Relaxed crystal structures

Fe4Ni3Cu (I4/mmm), relaxed in r2SCAN:
{"group": "I4/mmm", "cell": {"a": 5.007, "c": 7.215}, "sites": [["Fe", "8f", 0.25, 0.25, 0.25], ["Cu", "2a", 0, 0, 0], ["Ni", "2b", 0, 0, 0.5], ["Ni", "4c", 0, 0.5, 0]]}

Fe2PdPt (P4/mmm), relaxed in r2SCAN:
{"group": "P4/mmm", "cell": {"a": 3.856, "c": 3.713}, "sites": [["Fe", "2e", 0, 0.5, 0.5], ["Pd", "1a", 0, 0, 0], ["Pt", "1c", 0.5, 0.5, 0]]}

Fe4Pd3Au (I4/mmm), relaxed in r2SCAN:
{"group": "I4/mmm", "cell": {"a": 5.411, "c": 7.645}, "sites": [["Fe", "8f", 0.25, 0.25, 0.25], ["Au", "2a", 0, 0, 0], ["Pd", "2b", 0, 0, 0.5], ["Pd", "4c", 0, 0.5, 0]]}

FePd (P4/nmm), relaxed in r2SCAN:
{"group": "P4/nmm", "origin": 2, "cell": {"a": 2.861, "c": 6.708}, "sites": [["Fe", "2c", 0.25, 0.25, 0.1132], ["Pd", "2c", 0.25, 0.25, 0.6493]]}

FePd (P4/mmm), relaxed in r2SCAN:
{"group": "P4/mmm", "cell": {"a": 2.896, "c": 13.054}, "sites": [["Fe", "1a", 0, 0, 0], ["Fe", "2h", 0.5, 0.5, 0.1091], ["Pd", "2g", 0, 0, 0.228], ["Pd", "2h", 0.5, 0.5, 0.3795], ["Fe", "1b", 0, 0, 0.5]]}
